Relaxed crystal structures

CdTiO3 (Pna21), relaxed in r2SCAN+rVV10:
{"group": "Pna2_1", "cell": {"a": 5.412, "b": 5.291, "c": 7.627}, "sites": [["Cd", "4a", 0.0405, 0.0098, 0], ["Ti", "4a", 0.0056, 0.4993, 0.2514], ["O", "4a", 0.0291, 0.4077, 0.4918], ["O", "4a", 0.1949, 0.8022, 0.2899], ["O", "4a", 0.2119, 0.7966, 0.6935]]}

TiAs2O7 (C2/c), relaxed in r2SCAN+rVV10:
{"group": "C2/c", "cell": {"a": 6.862, "b": 7.921, "c": 9.448, "beta": 104.17}, "sites": [["Ti", "4a", 0, 0, 0], ["As", "8f", 0.194, 0.3686, 0.1978], ["O", "4e", 0, 0.4753, 0.25], ["O", "8f", 0.1045, 0.1824, 0.1301], ["O", "8f", 0.1278, 0.1611, 0.648], ["O", "8f", 0.2439, 0.0062, 0.9253]]}
